Relaxed structures: amorphous SiO2/HfO2 with an oxide layer of 75% Cs and 25% Pa

Each slab has the added oxide between SiO2 below and HfO2 above. Learned potentials melted, quenched and relaxed it. DFT then relaxed only its middle, for up to 12 steps.

A slab (Cs6Hf24O104Pa2Si24), relaxed in r2SCAN:
160
Lattice="10.5 0 0 0 10.5 0 0 0 30" pbc="T T F"
O 4.819 0.511 5.161
O 2.461 5.691 5.325
O 5.513 8.206 5.313
O 1.726 8.403 5.428
O 7.354 10.024 5.429
O 10.147 10.12 5.401
O 2.208 0.648 5.489
O 3.628 3.132 5.515
O 5.112 5.533 5.502
O 7.657 6.452 5.466
O 10.402 6.494 5.695
Si 3.611 1.467 5.838
Si 5.764 9.775 5.757
Si 3.704 4.766 5.928
Si 6.106 6.777 5.905
Si 1.202 9.896 5.908
Si 1.471 6.856 5.963
Si 8.765 9.824 6.246
Si 8.962 6.721 6.437
O 8.879 8.307 6.842
O 8.666 0.412 7.436
O 3.866 1.414 7.438
O 5.441 9.821 7.364
O 3.632 4.993 7.548
O 6.324 6.992 7.511
O 1.096 9.805 7.512
O 8.414 3.063 7.583
O 1.766 6.825 7.572
O 8.94 5.704 7.717
Si 7.987 1.631 8.232
Si 5.03 0.634 8.255
O 6.371 1.542 8.305
Si 3.048 6.274 8.393
Si 8.961 4.293 8.513
O 4.09 7.516 8.591
O 0.04 3.918 8.874
Si 5.671 7.325 8.964
Si 0.937 10.216 9.023
O 0.933 1.331 9.079
O 4.406 0.33 9.684
Si 0.904 2.818 9.739
O 7.876 4.374 9.746
O 10.056 9.674 9.68
O 8.51 1.638 9.8
O 2.452 5.763 9.771
O 2.083 9.394 9.833
O 5.847 6.03 9.91
O 6.278 8.519 9.88
O 2.47 3.1 10.003
O 5.162 3.58 10.047
Si 6.394 4.613 10.407
Si 3.797 3.345 10.911
O 0.085 2.701 11.143
Si 4.501 0.41 11.286
Si 9.149 1.929 11.267
Si 9.77 9.574 11.262
Si 2.296 5.855 11.381
Si 2.231 8.878 11.358
Si 6.682 8.848 11.464
O 8.359 8.84 11.475
O 4.101 1.939 11.75
O 2.851 7.422 11.669
O 5.994 10.393 11.679
O 3.424 4.649 11.844
O 9.576 0.522 11.959
O 6.503 4.55 12.018
O 0.678 9.01 11.972
O 3.331 9.956 11.975
O 0.92 5.66 12.062
O 8.242 2.699 12.311
O 6.24 7.971 12.675
Si 7.272 3.681 13.194
Cs 1.62 1.071 13.811
Cs 4.767 6.105 14.054
O 6.354 2.84 14.212
O 8.014 4.692 14.192
Cs 8.965 7.459 14.192
Cs 0.381 4.311 14.377
Cs 5.996 0.052 14.835
O 9.019 2.263 15.765
O 8.745 9.874 15.991
Pa 7.34 3.525 16.265
O 1.145 0.238 16.416
O 3.313 2.353 16.449
O 5.332 4.539 16.638
O 8.846 5.095 16.732
O 6.566 1.783 17.126
Pa 9.576 0.657 17.169
O 1.596 4.577 17.233
Hf 3.553 4.028 17.517
Hf 2.533 0.95 17.655
Cs 6.58 7.616 17.849
Hf 10.249 4.613 18.043
O 4.492 0.1 18.305
O 0.849 1.996 18.295
O 8.728 3.017 18.314
O 10.137 9.591 18.708
O 7.76 10.311 18.742
O 9.999 6.501 18.83
O 2.338 6.736 18.793
O 2.233 9.74 18.904
Hf 6.18 1.01 18.979
O 3.188 2.611 19.014
Hf 1.003 8.156 19.322
O 4.444 4.874 19.369
O 6.274 2.937 19.682
O 4.696 8.087 20.031
O 10.245 4.095 20.075
Hf 1.152 2.566 20.223
Hf 8.386 2.933 20.323
Hf 3.552 6.455 20.281
Hf 3.689 9.828 20.311
Hf 8.973 9.988 20.397
O 9.965 1.391 20.451
O 4.844 1.038 20.626
Hf 4.385 3.053 20.568
Hf 8.924 6.584 20.572
O 7.69 8.098 20.77
O 7.55 1.054 20.916
O 2.465 4.34 20.944
O 7.794 4.823 20.905
O 2.315 8.164 20.949
O 10.203 8.181 20.856
O 2.263 1.096 20.973
O 3.611 2.866 22.547
O 3.606 6.365 22.546
O 3.612 9.879 22.548
O 8.863 2.866 22.564
O 8.858 6.37 22.564
O 8.867 9.876 22.565
O 1.078 6.365 22.747
O 1.081 2.866 22.751
O 6.337 2.869 22.757
O 6.333 6.37 22.75
O 1.084 9.868 22.752
O 6.338 9.871 22.756
Hf 2.198 1.118 23.033
Hf 7.453 1.119 23.05
Hf 2.195 4.616 23.03
Hf 7.449 4.619 23.047
Hf 2.193 8.117 23.029
Hf 7.448 8.119 23.047
Hf 4.858 2.868 24.137
Hf 10.115 2.864 24.147
Hf 4.857 6.368 24.135
Hf 10.113 6.364 24.146
Hf 4.861 9.871 24.135
Hf 10.117 9.866 24.148
O 3.567 1.123 24.508
O 8.821 1.119 24.526
O 3.564 4.62 24.504
O 8.817 4.617 24.52
O 3.564 8.12 24.498
O 8.818 8.119 24.521
O 0.764 1.115 24.568
O 6.007 1.118 24.569
O 0.76 4.615 24.565
O 6.003 4.621 24.565
O 0.76 8.113 24.563
O 6.003 8.119 24.566

A slab (Cs6Hf24O104Pa2Si24), relaxed in r2SCAN:
160
Lattice="10.5 0 0 0 10.5 0 0 0 30" pbc="T T F"
O 3.032 5.545 5.133
O 3.666 2.724 5.209
O 1.016 7.548 5.167
O 8.821 7.913 5.434
O 10.329 9.98 5.358
O 4.324 0.111 5.594
O 6.169 8.656 5.558
O 1.853 0.997 5.74
O 6.963 6.157 5.798
Si 2.386 6.914 5.814
O 3.54 8.05 5.795
Si 10.304 8.427 5.836
O 9.912 2.078 5.854
Si 3.625 4.202 5.899
Si 3.38 1.358 6.061
Si 7.364 7.682 6.101
Si 4.714 9.126 6.139
Si 0.332 0.782 6.176
O 7.902 3.769 6.286
O 5.187 4.408 6.266
O 10.488 4.592 6.578
Si 6.7 4.818 6.643
Si 9.413 3.357 6.721
O 2.556 3.998 7.122
O 1.871 6.428 7.298
Si 1.29 4.928 7.534
O 10.494 8.426 7.466
O 3.558 1.579 7.668
O 7.48 7.823 7.701
O 4.841 9.188 7.74
O 0.295 0.471 7.78
O 9.469 2.91 8.282
O 6.757 5.049 8.255
Si 10.331 9.633 8.555
O 4.723 3.605 8.882
O 0.904 4.606 9.046
Si 7.55 8.7 9.031
O 6.693 10.041 9.04
Si 3.887 2.202 9.119
O 8.941 9.431 9.235
Si 5.107 9.983 9.181
Si 6.054 4.301 9.539
Si 10.135 3.685 9.575
O 4.8 0.993 9.652
O 0.833 9.487 9.82
O 2.658 2.365 10.128
O 7.153 7.628 10.128
O 9.207 4.843 10.242
O 6.94 3.29 10.445
Cs 2.725 6.665 10.438
O 4.597 9.094 10.439
O 5.607 5.522 10.538
O 0.164 2.616 10.634
Si 6.479 6.711 11.243
Si 1.59 2.196 11.391
Si 0.506 9.76 11.398
O 1.319 0.598 11.807
Si 9.009 5.227 11.82
O 6.763 9.691 11.811
O 9.45 9.846 11.802
Si 7.297 2.892 12.046
Si 5.233 9.139 12.007
O 8.05 1.449 12.08
O 7.72 6.164 12.089
O 1.038 8.431 12.147
O 5.451 7.49 12.21
O 10.324 5.997 12.33
O 8.606 3.838 12.532
Si 8.063 10.387 12.451
O 1.93 3.018 12.673
O 6.083 2.987 13.014
O 4.428 9.812 13.148
Si 0.617 7.185 13.165
Cs 4.216 4.844 13.701
O 1.981 6.679 13.743
O 8.07 10.083 14.047
O 10.091 7.814 14.264
Cs 10.157 2.357 14.529
Cs 2.27 9.697 14.73
Cs 5.714 1.213 15.232
O 7.671 6.382 15.381
Pa 8.401 8.36 15.485
Cs 1.598 5.811 16.316
O 9.7 9.676 16.694
O 6.755 8.845 16.788
O 6.59 3.997 17.079
O 9.675 4.152 17.103
Hf 8.058 5.38 17.054
O 9.453 7.171 17.165
O 7.282 6.71 18.473
Pa 10.008 8.76 18.547
O 4.45 7.535 18.745
O 1.375 7.575 18.722
Hf 6.243 8.575 18.733
O 1.257 2.394 18.825
O 4.465 2.352 18.804
O 4.62 10.038 18.846
O 1.329 10.125 18.815
O 4.425 4.872 18.927
Hf 6.095 3.675 18.953
Hf 10.085 3.686 19.025
O 1.266 4.89 18.964
O 8.032 9.689 19.026
O 8.126 4.445 19.142
Hf 2.938 8.808 19.329
Hf 2.871 3.512 19.423
O 9.611 1.936 19.986
O 6.634 1.96 19.967
O 9.712 7.255 20.169
Hf 1.088 0.946 20.333
Hf 4.701 0.917 20.327
Hf 7.953 6.103 20.377
Hf 1.098 6.257 20.421
Hf 4.602 6.267 20.419
Hf 8.098 0.618 20.456
O 6.343 7.412 20.596
O 2.875 2.064 20.778
O 6.242 4.815 20.818
O 9.975 4.813 20.848
O 2.855 7.397 20.774
O 9.969 10.08 20.836
O 2.843 4.867 20.942
O 2.896 10.102 20.87
O 6.287 10.13 20.914
O 8.113 0.748 22.534
O 1.103 0.752 22.53
O 4.61 0.754 22.525
O 1.099 6 22.531
O 4.608 5.999 22.527
O 8.105 5.998 22.53
O 1.103 3.475 22.719
O 4.606 3.478 22.72
O 8.104 3.471 22.72
O 1.107 8.727 22.722
O 4.611 8.729 22.71
O 8.113 8.724 22.722
Hf 2.854 4.595 23.012
Hf 6.357 4.596 23.014
Hf 9.852 4.594 23.012
Hf 2.86 9.847 23.008
Hf 6.364 9.847 23.009
Hf 9.86 9.847 23.02
Hf 1.105 2.011 24.111
Hf 4.607 2.012 24.109
Hf 8.106 2.01 24.115
Hf 1.104 7.261 24.111
Hf 4.607 7.264 24.104
Hf 8.106 7.259 24.112
O 2.862 0.723 24.476
O 6.358 0.723 24.478
O 9.861 0.722 24.491
O 2.855 3.163 24.539
O 6.355 3.164 24.544
O 9.854 3.162 24.54
O 2.855 5.975 24.477
O 6.357 5.973 24.483
O 9.854 5.97 24.483
O 2.861 8.414 24.533
O 6.355 8.415 24.534
O 9.857 8.412 24.547

A slab (Cs6Hf24O104Pa2Si24), relaxed in r2SCAN:
160
Lattice="10.5 0 0 0 10.5 0 0 0 30" pbc="T T F"
O 9.397 2.346 5.03
O 8.346 4.826 5.037
O 0.727 4.237 5.064
Si 9.644 3.925 5.432
O 1.41 1.772 5.5
O 10.32 10.194 5.521
O 6.551 6.678 5.644
O 3.377 3.662 5.708
Si 10.37 1.303 5.816
Si 1.814 3.294 5.91
O 2.364 9.515 6.025
Si 7.235 5.285 6.154
O 4.699 8.564 6.249
O 6.019 4.172 6.299
Si 0.819 9.331 6.476
O 4.219 6.012 6.569
Si 5.361 7.169 6.636
Si 4.443 4.417 6.692
O 0.429 7.787 6.804
O 9.6 4.135 7.019
Si 3.451 9.07 7.154
O 9.992 1.498 7.398
O 1.483 3.366 7.508
O 7.773 5.666 7.663
O 2.749 7.837 7.991
O 0.869 9.965 7.976
Si 0.24 4.218 8.138
O 4.112 3.984 8.216
O 0.948 5.666 8.249
Si 1.226 7.245 8.153
O 5.928 7.349 8.164
O 4.053 10.207 8.156
Si 10.428 0.563 8.651
Si 7.166 6.573 8.891
O 9.074 10.219 9.036
O 9.87 3.791 9.427
O 0.709 7.854 9.541
O 8.33 7.473 9.633
Si 4.708 9.988 9.648
O 6.322 10.384 9.637
O 0.749 1.404 9.745
Si 3.845 4.157 9.816
Si 7.889 0.096 10.086
O 3.701 5.765 10.089
O 4.37 8.453 10.108
O 6.463 5.888 10.183
O 2.379 3.499 10.264
O 8.393 1.592 10.433
O 5.081 3.518 10.642
O 3.904 0.393 10.703
Si 9.109 3.041 10.673
Si 1.331 2.411 10.9
Si 3.837 7.15 10.916
Si 1.069 8.225 11.05
O 7.834 3.851 11.181
Si 8.586 7.969 11.181
O 8.112 9.528 11.317
O 1.514 9.742 11.302
O 10.446 2.949 11.636
O 2.336 7.334 11.563
Si 6.307 3.41 11.786
Si 6.335 6.178 11.791
O 10.121 7.874 11.765
Si 2.805 0.131 11.906
O 2.099 1.613 12.065
O 4.962 7.009 12.081
O 7.639 7.092 12.185
O 6.245 2.097 12.607
O 6.141 4.832 12.641
O 3.355 10.1 13.26
Cs 6.172 10.017 13.759
Cs 1.091 5.928 14.242
Cs 3.904 2.271 14.719
Cs 0.503 10.284 14.714
O 2.029 3.951 16.185
O 0.73 7.959 16.246
O 6.214 1.796 16.51
O 3.213 6.946 16.636
O 9.261 2.223 16.931
O 1.568 1.073 16.987
Cs 8.604 7.432 17.349
Si 1.833 7.576 17.329
Hf 3.125 5.049 17.395
Pa 0.69 2.621 17.704
Pa 7.261 2.917 17.663
O 5.031 4.537 17.906
O 8.322 4.62 17.973
O 1.421 6.12 18.092
Cs 4.933 9.888 18.083
O 2.178 8.762 18.404
O 2.338 3.728 18.764
O 7.33 1.289 19.423
O 7.201 8.925 19.542
O 3.017 0.905 19.635
O 10.46 1.118 19.563
O 10.296 3.755 19.577
O 10.164 9.045 19.692
O 6.838 3.718 19.819
O 3.376 6.02 19.772
O 6.855 6.257 19.781
Hf 1.494 10.116 19.786
Hf 5.209 5.031 19.928
O 10.153 6.279 19.9
Hf 1.387 5.114 20.023
Hf 8.543 4.962 20.14
Hf 8.561 10.189 20.114
O 4.721 3.415 20.973
O 4.918 8.594 20.998
Hf 6.777 2.205 21.226
Hf 6.772 7.734 21.2
O 1.732 8.671 21.192
Hf 3.3 2.019 21.25
Hf 10.396 2.359 21.268
O 1.656 3.428 21.304
Hf 3.4 7.447 21.328
Hf 10.256 7.687 21.32
O 8.633 3.462 21.498
O 1.449 0.863 21.728
O 5.129 1.034 21.735
O 8.528 0.962 21.719
O 5.101 6.149 21.75
O 1.518 6.205 21.746
O 8.545 8.814 21.666
O 8.517 6.263 21.764
O 3.306 2.107 23.384
O 6.806 2.108 23.384
O 10.3 2.111 23.386
O 3.305 7.358 23.396
O 6.807 7.36 23.397
O 10.299 7.362 23.398
O 3.308 4.833 23.587
O 6.81 4.834 23.589
O 10.308 4.835 23.591
O 3.307 10.08 23.581
O 6.809 10.08 23.584
O 10.307 10.082 23.584
Hf 1.557 0.696 23.867
Hf 5.059 0.695 23.867
Hf 8.557 0.698 23.869
Hf 1.558 5.948 23.881
Hf 5.06 5.947 23.881
Hf 8.557 5.951 23.884
Hf 3.308 3.358 24.97
Hf 6.809 3.357 24.972
Hf 10.308 3.359 24.973
Hf 3.308 8.614 24.976
Hf 6.808 8.613 24.979
Hf 10.307 8.615 24.98
O 1.557 2.065 25.338
O 5.058 2.064 25.339
O 8.556 2.065 25.344
O 1.561 4.506 25.404
O 5.058 4.505 25.402
O 8.559 4.506 25.405
O 1.555 7.319 25.351
O 5.057 7.318 25.352
O 8.555 7.319 25.359
O 1.559 9.761 25.398
O 5.056 9.76 25.399
O 8.558 9.762 25.401

A slab (Cs6Hf24O104Pa2Si24), relaxed in r2SCAN:
160
Lattice="10.5 0 0 0 10.5 0 0 0 30" pbc="T T F"
O 3.067 4.83 5.062
O 4.667 7.1 5.13
O 5.625 4.54 5.182
O 2.52 8.545 5.257
O 5.421 1.825 5.443
O 1.335 2.779 5.472
O 0.708 10.421 5.514
Si 4.436 5.567 5.576
O 0.04 7.7 5.592
O 4.965 9.688 5.575
O 9.241 5.176 5.702
O 7.597 3.036 5.941
Si 4.02 8.399 5.866
O 3.071 0.876 5.963
Si 5.995 3.208 6.047
Si 1.106 8.886 5.975
Si 1.522 1.25 6.077
Si 2.011 4.146 6.104
Si 4.64 0.647 6.208
Si 10.241 6.297 6.37
O 1.077 5.396 6.558
Si 8.636 4.002 6.672
O 4.352 5.691 7.197
O 9.753 3.099 7.413
O 2.792 3.655 7.457
O 3.855 8.33 7.496
O 1.115 1.322 7.622
O 5.402 3.393 7.571
O 1.316 8.785 7.601
O 5.012 0.699 7.793
O 7.817 4.798 7.828
O 9.558 6.74 7.789
Si 4.153 4.334 8.056
Si 10.461 2.067 8.431
Si 2.661 8.774 8.518
Si 8.626 5.834 8.758
O 9.451 1.006 9.147
O 3.037 10.213 9.151
Si 4.447 0.511 9.316
O 7.569 6.731 9.541
O 0.67 2.917 9.626
O 3.947 4.743 9.58
O 9.488 4.98 9.8
O 2.564 7.818 9.829
O 4.091 1.922 10.035
O 5.489 10.174 10.269
Si 9.579 0.391 10.645
O 10.41 9.485 10.602
Si 7.031 6.554 11.047
Si 4.256 5.094 11.119
Si 0.665 2.809 11.238
O 5.777 5.593 11.217
Si 9.683 5.416 11.335
O 10.437 6.829 11.34
O 8.195 0.132 11.414
Si 2.879 7.793 11.434
O 6.582 8.022 11.401
O 10.288 1.501 11.605
Si 3.73 2.222 11.634
O 3.239 6.217 11.72
Si 5.609 9.322 11.658
O 2.12 2.524 11.805
Si 0.013 8.38 11.801
O 8.194 5.775 11.943
O 4.135 8.681 11.94
O 4.279 3.744 11.978
O 10.484 4.146 11.958
O 1.592 8.383 12.279
O 4.31 1.137 12.585
O 9.292 8.738 12.828
O 6.469 9.79 12.975
Si 8.134 9.994 12.957
Cs 7.002 2.747 13.142
O 8.497 0.395 14.181
Cs 2.225 0.216 14.402
Cs 5.904 6.999 14.72
O 3.968 8.741 15.596
O 6.914 2.165 15.909
O 7.446 8.835 16.089
Pa 7.33 0.27 16.408
Cs 4.228 2.967 16.804
Cs 10.462 8.568 16.87
Cs 9.38 3.492 17.088
O 9.113 0.669 17.507
O 2.377 0.036 17.587
O 5.424 0.173 17.605
Pa 3.796 8.967 17.559
O 2.468 7.116 17.791
O 4.701 7.614 19.133
O 0.478 2.006 19.275
O 3.915 2.008 19.33
O 7.348 1.981 19.27
O 0.394 4.764 19.34
O 7.476 4.739 19.429
O 3.987 4.947 19.398
O 0.251 7.241 19.421
O 7.536 7.216 19.448
O 7.449 9.982 19.429
Hf 2.067 6.074 19.456
O 0.399 9.966 19.462
Hf 2.118 0.752 19.645
Hf 9.19 0.751 19.584
O 3.874 9.963 19.589
Hf 5.697 0.773 19.68
Hf 5.818 6.053 19.869
Hf 9.174 6.068 19.971
O 2.346 7.491 20.843
Hf 7.414 3.295 20.902
Hf 0.482 3.353 20.889
Hf 3.896 3.41 20.887
O 9.184 2.239 21.035
Hf 0.458 8.645 20.956
Hf 4.078 8.563 21.02
Hf 7.489 8.655 20.958
O 2.189 2.225 21.142
O 5.654 2.231 21.149
O 2.168 4.753 21.315
O 5.699 4.722 21.4
O 9.216 4.716 21.433
O 5.762 7.392 21.382
O 9.196 7.47 21.379
O 2.14 9.988 21.396
O 5.722 9.982 21.362
O 9.193 9.99 21.36
O 0.45 3.588 23.066
O 3.947 3.586 23.067
O 7.447 3.587 23.065
O 0.448 8.838 23.064
O 3.947 8.836 23.065
O 7.448 8.837 23.062
O 0.45 0.865 23.258
O 3.949 0.864 23.259
O 7.448 0.864 23.258
O 0.449 6.114 23.259
O 3.949 6.113 23.262
O 7.45 6.113 23.258
Hf 9.199 5 23.549
Hf 2.198 10.251 23.549
Hf 5.698 10.251 23.548
Hf 9.199 10.251 23.547
Hf 2.198 5 23.551
Hf 5.698 5 23.55
Hf 0.45 2.336 24.648
Hf 3.949 2.335 24.65
Hf 7.449 2.336 24.649
Hf 0.449 7.587 24.649
Hf 3.95 7.586 24.649
Hf 7.449 7.586 24.646
O 2.196 3.631 25.025
O 5.698 3.632 25.024
O 9.198 3.629 25.022
O 2.196 8.881 25.023
O 5.699 8.882 25.022
O 9.197 8.88 25.02
O 2.2 1.189 25.073
O 5.699 1.19 25.073
O 9.198 1.189 25.072
O 2.199 6.44 25.075
O 5.7 6.441 25.072
O 9.199 6.439 25.074

A slab (Cs6Hf24O104Pa2Si24), relaxed in r2SCAN:
160
Lattice="10.5 0 0 0 10.5 0 0 0 30" pbc="T T F"
O 4.816 9.271 5.104
O 5.303 1.534 5.231
O 2.946 6.941 5.327
O 7.318 10.379 5.316
O 1.127 8.597 5.418
O 5.71 4.229 5.532
Si 5.718 0.02 5.678
O 1.994 0.681 5.748
O 5.503 6.865 5.812
Si 4.252 7.87 5.82
O 0.053 6.23 5.895
O 7.854 5.862 6.03
Si 1.434 7.113 6.013
O 9.991 10.393 6.021
Si 5.011 2.874 6.113
O 3.381 3.003 6.079
O 0.699 2.908 6.188
Si 1.025 9.971 6.247
Si 8.499 0.38 6.327
O 8.59 2.023 6.305
Si 6.28 5.552 6.319
Si 2.096 2.129 6.504
Si 9.253 5.872 6.863
Si 9.8 2.844 7.035
O 5.594 0.103 7.301
O 3.852 8.416 7.287
O 9.397 4.352 7.401
O 1.685 7.072 7.633
O 5.571 2.79 7.657
O 1.512 9.627 7.777
O 8.112 10.235 7.771
O 6.005 5.307 7.92
O 2.183 1.842 8.108
O 9.069 6.907 8.126
Si 2.499 8.381 8.169
O 10.091 1.973 8.371
Si 6.66 10.375 8.483
Si 5.738 3.947 8.796
Si 0.973 2.096 9.221
O 6.276 8.981 9.198
O 6.754 0.964 9.646
O 7.113 3.623 9.585
O 3.094 8.222 9.634
O 4.525 3.937 9.844
Si 9.327 7.034 9.78
O 0.771 3.483 10.069
O 9.843 5.608 10.323
O 0.05 8.016 10.274
O 1.093 0.962 10.368
O 7.895 7.48 10.52
Si 6.615 8.49 10.694
O 9.059 0.74 11.035
Si 3.63 7.565 11.007
Si 7.456 0.76 11.095
Si 10.261 4.275 11.107
O 3.783 5.978 11.132
Si 7.251 3.554 11.19
O 5.174 8.048 11.343
Si 4.531 4.543 11.386
O 8.811 3.647 11.505
Si 0.069 0.659 11.603
O 6.998 9.793 11.64
O 6.197 4.681 11.722
Si 0.708 8.133 11.827
O 6.876 2.077 11.864
O 2.411 8.034 11.973
O 0.492 9.729 12.157
Cs 3.653 0.93 12.394
O 3.888 3.732 12.54
O 0.47 4.229 12.57
O 0.239 1.654 12.851
O 0.078 7.221 12.913
Si 0.321 3.044 13.736
Cs 2.334 5.74 14.175
O 9.471 3.209 14.642
O 1.619 3.063 14.669
Cs 6.193 4.582 14.707
Cs 10.275 9.424 14.982
O 2.743 0.507 15.105
Cs 3.712 8.444 16.004
O 7.645 1.106 16.394
O 0.299 1.387 16.495
Pa 2.395 1.825 16.454
Hf 9.137 2.439 16.484
O 4.482 2.922 16.781
O 4.349 5.714 16.774
O 7.412 3.567 17.143
O 4.606 0.291 17.307
O 1.237 9.028 17.336
Hf 6.05 1.793 17.431
O 1.997 3.629 17.675
Cs 7.883 8.891 17.685
O 9.722 3.415 18.178
Pa 4.17 4.649 18.348
O 2.512 0.81 18.902
O 6.346 5.734 18.877
O 2.305 5.929 18.894
O 9.822 0.287 19.006
Hf 7.882 4.355 18.973
O 9.537 5.718 19.005
O 6.328 0.577 19.079
O 5.911 3.105 19.142
Hf 0.765 4.471 19.113
Hf 1.064 9.713 19.057
Hf 4.442 10.067 19.184
O 5.442 8.396 19.32
O 2.911 8.849 19.841
O 3.374 3.51 20.008
O 0.532 8.096 20.206
O 8.145 2.891 20.341
O 0.708 2.909 20.379
O 7.94 8.064 20.39
Hf 9.651 1.46 20.533
Hf 6.224 6.958 20.469
Hf 6.414 1.772 20.645
Hf 2.485 1.876 20.623
Hf 9.475 6.924 20.649
Hf 2.431 7.024 20.552
O 4.406 0.759 20.94
O 4.303 6.147 20.923
O 0.925 0.456 21.119
O 0.853 5.643 21.055
O 7.824 5.56 21.077
O 7.904 0.519 21.167
O 2.612 1.668 22.716
O 6.108 1.665 22.717
O 9.613 1.664 22.722
O 2.614 6.918 22.724
O 6.11 6.915 22.727
O 9.609 6.914 22.726
O 2.607 4.391 22.918
O 6.108 4.39 22.918
O 9.613 4.387 22.917
O 2.608 9.643 22.921
O 6.111 9.637 22.916
O 9.609 9.639 22.913
Hf 0.858 0.254 23.203
Hf 4.361 0.252 23.204
Hf 7.859 0.253 23.203
Hf 0.86 5.503 23.211
Hf 4.359 5.505 23.211
Hf 7.862 5.504 23.209
Hf 2.609 2.915 24.303
Hf 6.108 2.917 24.301
Hf 9.61 2.918 24.304
Hf 2.609 8.168 24.308
Hf 6.111 8.166 24.308
Hf 9.61 8.17 24.305
O 0.867 1.622 24.676
O 4.361 1.622 24.675
O 7.853 1.625 24.673
O 0.858 4.062 24.736
O 4.356 4.062 24.732
O 7.861 4.064 24.729
O 0.866 6.875 24.68
O 4.36 6.872 24.686
O 7.862 6.874 24.682
O 0.855 9.315 24.73
O 4.361 9.312 24.729
O 7.861 9.316 24.729

A slab (Cs6Hf24O104Pa2Si24), relaxed in r2SCAN:
160
Lattice="10.5 0 0 0 10.5 0 0 0 30" pbc="T T F"
O 3.835 1.949 5.069
O 5.42 7.312 5.068
O 7.179 9.641 5.229
O 4.566 9.791 5.151
O 4.214 4.76 5.316
O 2.009 0.063 5.502
O 2.869 7.014 5.607
O 0.617 8.298 5.559
Si 5.799 8.831 5.634
O 9.753 10.49 5.561
Si 3.579 0.453 5.712
O 0.619 5.64 5.695
Si 4.319 6.324 5.811
O 7.817 1.751 5.918
Si 3.627 3.347 5.915
Si 8.202 0.136 6.041
O 2.006 3.444 6.093
Si 0.658 9.84 6.057
O 9.778 3.491 6.203
Si 1.352 7.005 6.155
Si 0.667 4.243 6.525
Si 8.435 2.931 6.903
O 5.976 8.555 7.227
O 3.978 0.544 7.29
O 4.425 3.103 7.311
O 7.401 4.099 7.426
O 4.625 6.351 7.414
O 8.092 10.269 7.636
O 0.725 9.852 7.666
O 1.272 7.04 7.789
Si 4.677 1.736 8.149
O 0.771 4.534 8.124
Si 5.634 7.336 8.24
O 8.822 2.155 8.27
O 6.238 1.427 8.473
Si 7.788 0.97 8.684
O 6.863 6.361 8.69
Si 1.567 5.721 8.838
O 2.938 9.073 8.831
Si 7.012 4.75 8.895
Si 1.448 9.691 9.067
O 3.022 5.035 9.188
O 5.558 4.294 9.439
O 3.893 2.29 9.495
O 5.175 8.064 9.632
Si 4.055 3.915 9.836
O 1.638 0.585 9.909
O 8.11 4.48 10.024
Si 3.866 8.83 10.136
O 7.979 0.546 10.182
O 0.844 6.029 10.22
O 0.743 8.707 10.171
Cs 8.392 8.294 10.364
O 3.953 10.277 10.933
O 3.042 7.857 11.156
Si 2.49 0.504 11.313
O 3.914 3.954 11.45
Si 1.534 8.357 11.58
Si 7.97 4.931 11.664
Cs 9.769 2.02 11.815
Si 0.585 5.673 11.786
O 7.23 6.306 11.807
O 9.606 5.2 12.026
O 2.48 1.897 12.079
O 1.731 9.848 12.249
O 1.548 4.475 12.273
O 0.838 7.19 12.439
O 7.545 3.685 12.542
Si 2.808 3.472 12.574
Cs 5.859 1.614 12.89
Cs 4.886 6.33 13.166
O 3.332 3.481 14.047
Cs 8.76 5.122 15.104
O 2.793 6.119 15.145
O 0.568 3.289 15.187
O 5.271 6.702 16.029
Pa 2.069 4.068 16.116
Cs 0.248 0.451 16.447
Si 3.674 6.666 16.374
O 0.611 5.738 16.907
O 3.386 8.135 17.034
O 2.632 2.36 17.253
O 3.374 5.394 17.43
O 7.571 5.491 17.616
O 7.568 8.592 17.553
Hf 6.417 7.021 17.658
O 0.828 8.497 17.674
Si 0.542 6.95 17.941
O 4.185 0.133 18.967
O 9.755 6.79 18.953
O 4.706 6.929 19.004
Pa 2.94 8.912 19.01
O 1.672 0.204 19.157
O 9.457 0.202 19.187
O 9.517 3.466 19.245
O 4.298 3.583 19.236
O 1.748 6.794 19.18
O 6.95 0.21 19.348
Hf 2.997 1.939 19.308
O 1.764 3.72 19.303
O 7.02 3.442 19.365
Hf 8.174 9.047 19.448
Hf 8.273 5.137 19.516
Hf 3.183 5.226 19.567
O 7.249 7.093 19.609
Hf 8.287 1.839 19.788
Hf 0.377 0.067 20.743
Hf 5.514 0.075 20.762
Hf 5.616 3.535 20.813
Hf 0.408 3.574 20.798
Hf 0.367 7.012 20.849
O 9.727 8.746 20.818
O 4.435 8.795 20.752
O 4.442 1.785 20.915
Hf 5.67 7.089 20.86
O 9.74 5.327 21.031
O 1.756 1.841 21.137
O 4.505 5.364 21.078
O 1.74 8.804 21.08
O 9.73 1.8 21.173
O 7.016 5.237 21.232
O 6.961 8.924 21.236
O 6.969 1.821 21.331
O 1.798 5.359 21.272
O 0.602 0.076 22.913
O 5.852 0.07 22.91
O 0.605 3.567 22.918
O 5.85 3.583 22.917
O 0.609 7.07 22.919
O 5.854 7.073 22.917
O 3.129 0.075 23.105
O 8.376 0.072 23.116
O 3.129 3.577 23.116
O 8.379 3.576 23.111
O 3.132 7.074 23.113
O 8.384 7.071 23.106
Hf 2.014 1.825 23.399
Hf 7.266 1.825 23.398
Hf 2.016 5.325 23.404
Hf 7.263 5.325 23.402
Hf 2.016 8.825 23.396
Hf 7.265 8.82 23.398
Hf 4.6 0.074 24.493
Hf 9.852 0.072 24.498
Hf 4.6 3.576 24.503
Hf 9.85 3.572 24.5
Hf 4.601 7.075 24.502
Hf 9.849 7.071 24.5
O 0.643 1.82 24.872
O 3.453 1.823 24.924
O 5.892 1.826 24.865
O 8.703 1.825 24.926
O 0.643 5.32 24.874
O 3.452 5.328 24.933
O 5.894 5.328 24.876
O 8.702 5.325 24.928
O 0.643 8.827 24.866
O 3.453 8.829 24.923
O 5.894 8.825 24.869
O 8.703 8.818 24.926
